Relaxed surfaces of La3Ni4P4O2 (I4/mmm)

Miller indices refer to the conventional cell with roughly a = 4.0 Å, c = 26.0 Å. A slab's termination, or an adsorbate's site, needn't be the most stable one. Unless it was free, the lattice is the bulk crystal's, which may come from another functional.

A (001) slab (3 La, 4 Ni, 2 O and 4 P atoms), relaxed in r2SCAN with the first 5 atoms held:
13
Lattice="3.9626 0 0 0 3.9626 0 0 0 27.2968" pbc="T T F"
P 0 0 12.236
Ni 1.981 0 13.282
Ni 0 1.981 13.282
P 1.981 1.981 14.372
La 0 0 15.856
La 0 0 8.062
O 1.981 0 9.145
O 0 1.981 9.145
La 1.981 1.981 10.62
P 1.981 1.981 17.416
Ni 1.981 0 18.492
Ni 0 1.981 18.492
P 0 0 19.46

A (001) slab (6 La, 8 Ni, 4 O and 8 P atoms), relaxed in r2SCAN with the first 10 atoms held:
26
Lattice="5.604 0 0 0 5.604 0 0 0 29.1711" pbc="T T F"
P 2.802 0 12.925
P 0 2.802 12.925
Ni 1.401 1.401 14.015
Ni 4.203 1.401 14.015
Ni 1.401 4.203 14.015
Ni 4.203 4.203 14.015
P 0 0 15.061
P 2.802 2.802 15.061
La 2.802 0 16.935
La 0 2.802 16.935
P 0 0 7.713
Ni 1.299 1.299 8.824
Ni 4.305 1.299 8.824
Ni 1.299 4.305 8.824
Ni 4.305 4.305 8.824
P 2.802 0 9.738
P 0 2.802 9.739
La 0 0 11.444
La 2.802 2.802 11.417
O 1.417 1.385 18.2
O 4.187 1.385 18.2
O 1.417 4.219 18.2
O 4.187 4.219 18.2
La 0 0 19.489
La 2.802 2.802 19.489
P 0 2.802 20.916

A (1 0 13) slab (18 La, 24 Ni, 12 O and 24 P atoms), relaxed in r2SCAN with the first 48 atoms held:
78
Lattice="3.9626 0 0 -1.9813 29.0951 0 0 0 31.4881" pbc="T T F"
Ni 1.981 4.372 12.432
Ni 0 15.537 12.383
P 0 17.777 12.387
P 1.981 6.633 12.475
La 0 9.078 12.868
La 1.981 20.403 13.125
P 0 0.378 13.349
P 1.981 11.522 13.261
Ni 1.981 13.783 13.304
O 1.981 22.748 13.329
Ni 0 2.618 13.353
Ni 0 12.029 14.226
P 0 14.269 14.23
Ni 1.981 0.864 14.275
P 1.981 3.125 14.318
O 0 20.994 14.25
La 0 23.339 14.454
La 0 5.57 14.711
La 1.981 16.895 14.968
P 1.981 8.014 15.104
Ni 1.981 10.275 15.147
O 1.981 19.24 15.172
P 1.981 25.965 15.192
Ni 1.981 28.205 15.196
Ni 0 8.521 16.069
P 0 10.761 16.073
O 0 17.486 16.093
Ni 0 26.451 16.117
P 0 28.712 16.161
La 0 19.831 16.297
La 0 2.062 16.554
La 1.981 13.387 16.811
P 1.981 4.506 16.947
Ni 1.981 6.767 16.99
O 1.981 15.732 17.014
P 1.981 22.457 17.034
Ni 1.981 24.697 17.039
Ni 0 5.013 17.912
P 0 7.253 17.916
O 0 13.978 17.936
Ni 0 22.943 17.96
P 0 25.204 18.004
La 0 16.323 18.139
La 1.981 27.649 18.397
La 1.981 9.879 18.654
P 1.981 0.998 18.79
Ni 1.981 3.259 18.833
O 1.981 12.224 18.857
P 0 11.058 8.104
Ni 0 13.244 8.496
Ni 1.981 11.716 8.722
P 1.981 14.088 8.868
La 0 16.244 9.537
P 0 7.302 9.721
Ni 0 9.475 9.714
Ni 1.981 7.878 10.527
P 1.981 10.139 10.452
La 0 12.544 11.127
P 1.981 14.913 11.372
Ni 0 6.078 11.531
P 0 3.891 11.57
Ni 1.981 17.075 11.753
Ni 0 1.563 19.646
P 0 3.776 19.807
La 0 12.782 19.902
O 0 10.528 19.967
La 1.981 6.174 20.357
P 0 26.434 20.397
Ni 0 28.649 20.671
O 1.981 8.646 20.761
Ni 1.981 27.103 21.039
P 0 0.18 21.446
O 0 6.815 21.713
La 0 9.052 21.785
La 1.981 2.5 22.173
O 1.981 4.933 22.508
O 0 3.089 23.354
La 0 5.283 23.509

A (1 1 14) slab (21 La, 28 Ni, 14 O and 28 P atoms), relaxed in r2SCAN with the first 38 atoms held:
91
Lattice="5.604 0 0 0 23.8286 0 0 0 28.4173" pbc="T T F"
Ni 1.401 17.982 12.124
Ni 4.203 17.982 12.124
La 2.802 23.1 12.141
P 2.802 19.73 12.189
O 1.401 1.147 12.391
O 4.203 1.147 12.391
La 2.802 13.061 12.391
La 2.802 3.021 12.642
P 2.802 6.392 12.593
Ni 1.401 8.139 12.659
Ni 4.203 8.139 12.659
P 2.802 9.911 12.76
P 0 13.904 13.613
Ni 1.401 15.676 13.715
Ni 4.203 15.676 13.715
La 0 20.794 13.732
P 0 17.423 13.78
La 0 10.754 13.982
O 1.401 22.669 13.982
O 4.203 22.669 13.982
La 0 0.715 14.233
P 0 4.086 14.184
Ni 1.401 5.833 14.25
Ni 4.203 5.833 14.25
P 0 7.605 14.351
P 2.802 11.598 15.205
Ni 1.401 13.37 15.306
Ni 4.203 13.37 15.306
La 2.802 18.487 15.323
P 2.802 15.117 15.371
La 2.802 8.448 15.573
O 1.401 20.362 15.573
O 4.203 20.362 15.573
P 2.802 1.779 15.776
Ni 1.401 3.526 15.841
Ni 4.203 3.526 15.841
La 2.802 22.237 15.824
P 2.802 5.298 15.942
P 0 13.385 7.948
Ni 1.217 15.141 8.347
Ni 4.387 15.141 8.347
P 0 17.025 8.356
La 2.802 17.863 9.285
P 2.802 10.953 9.452
Ni 1.436 12.694 9.466
Ni 4.168 12.694 9.466
P 2.802 14.495 9.636
P 0 18.356 10.419
La 0 1.78 10.642
P 0 22.003 10.626
Ni 1.21 20.173 10.762
Ni 4.394 20.173 10.762
O 1.339 3.562 10.874
O 4.265 3.562 10.874
P 0 8.605 11.005
Ni 1.387 10.356 11.037
Ni 4.217 10.356 11.037
La 0 15.332 10.962
P 0 12.124 11.123
La 0 5.317 11.268
P 2.802 16.226 12.019
P 0 9.195 16.747
Ni 1.368 11.001 16.844
Ni 4.236 11.001 16.844
La 0 16.058 16.879
La 0 6.104 17.002
P 0 12.783 16.982
Ni 1.212 1.29 17.188
Ni 4.392 1.29 17.188
O 1.398 18.076 17.301
O 4.206 18.076 17.301
La 0 19.954 17.311
P 0 23.267 17.34
P 0 3.096 17.538
P 2.802 6.831 18.302
Ni 1.448 8.619 18.43
Ni 4.156 8.619 18.43
P 2.802 10.39 18.485
La 2.802 13.57 18.472
La 2.802 3.588 18.684
O 1.391 15.589 18.851
O 4.213 15.589 18.851
La 2.802 17.343 18.944
P 0 4.402 19.617
Ni 1.201 6.283 19.608
Ni 4.403 6.283 19.608
La 0 11.26 19.799
P 0 8.089 20.029
O 1.348 13.042 20.255
O 4.256 13.042 20.255
La 0 14.736 20.543

A (107) slab (12 La, 16 Ni, 8 O and 16 P atoms), relaxed in r2SCAN with the first 19 atoms held:
52
Lattice="3.9626 0 0 -1.9813 19.3764 0 0 0 27.8599" pbc="T T F"
O 1.981 8.501 11.738
Ni 1.981 14.264 11.971
Ni 0 1.32 12.889
O 0 7.083 13.122
Ni 0 12.846 13.354
P 1.981 18.517 13.493
P 1.981 2.05 13.638
La 0 4.777 13.596
La 0 16.062 13.814
La 1.981 7.97 14.031
P 0 10.697 13.989
P 1.981 13.607 14.135
Ni 0 19.278 14.273
O 1.981 5.665 14.505
Ni 1.981 11.428 14.738
Ni 1.981 17.86 15.657
O 0 4.246 15.889
Ni 0 10.009 16.122
P 1.981 15.68 16.26
Ni 0 18.773 8.439
P 0 0.316 8.542
La 1.981 2.574 8.544
P 0 16.567 8.705
Ni 1.981 17.381 9.107
O 0 9.936 10.335
Ni 0 4.034 10.427
P 1.981 4.947 10.585
P 0 1.857 10.703
Ni 0 15.554 10.704
La 0 7.639 10.879
La 1.981 10.811 11.192
P 0 13.434 11.239
P 1.981 16.419 11.239
La 0 18.885 11.155
Ni 1.981 2.674 11.471
La 0 1.89 16.317
La 0 13.217 16.443
P 0 18.657 16.432
La 1.981 5.18 16.713
P 0 7.805 16.758
P 1.981 10.858 16.927
Ni 0 16.483 16.889
Ni 1.981 8.699 17.087
O 1.981 2.862 17.483
Ni 1.981 14.742 18.427
O 0 1.132 18.677
P 1.981 12.488 18.714
P 0 15.565 18.976
La 1.981 18.066 19.043
Ni 0 13.336 19.136
La 1.981 1.756 19.519
O 0 18.955 19.987
